Relaxed crystal structures

MgFeGe (P4/nmm), no spin, relaxed in r2SCAN:
{"group": "P4/nmm", "origin": 2, "cell": {"a": 3.915, "c": 6.038}, "sites": [["Fe", "2a", 0.75, 0.25, 0], ["Ge", "2c", 0.25, 0.25, 0.218], ["Mg", "2c", 0.25, 0.25, 0.6821]]}

Li2MgPd2Ge (P3m1), relaxed in r2SCAN:
{"group": "P3m1", "cell": {"a": 4.342, "c": 5.419}, "sites": [["Ge", "1a", 0, 0, 0], ["Pd", "1b", "1/3", "2/3", 0.1489], ["Pd", "1c", "2/3", "1/3", 0.8366], ["Mg", "1c", "2/3", "1/3", 0.3329], ["Li", "1a", 0, 0, 0.521], ["Li", "1b", "1/3", "2/3", 0.6725]]}
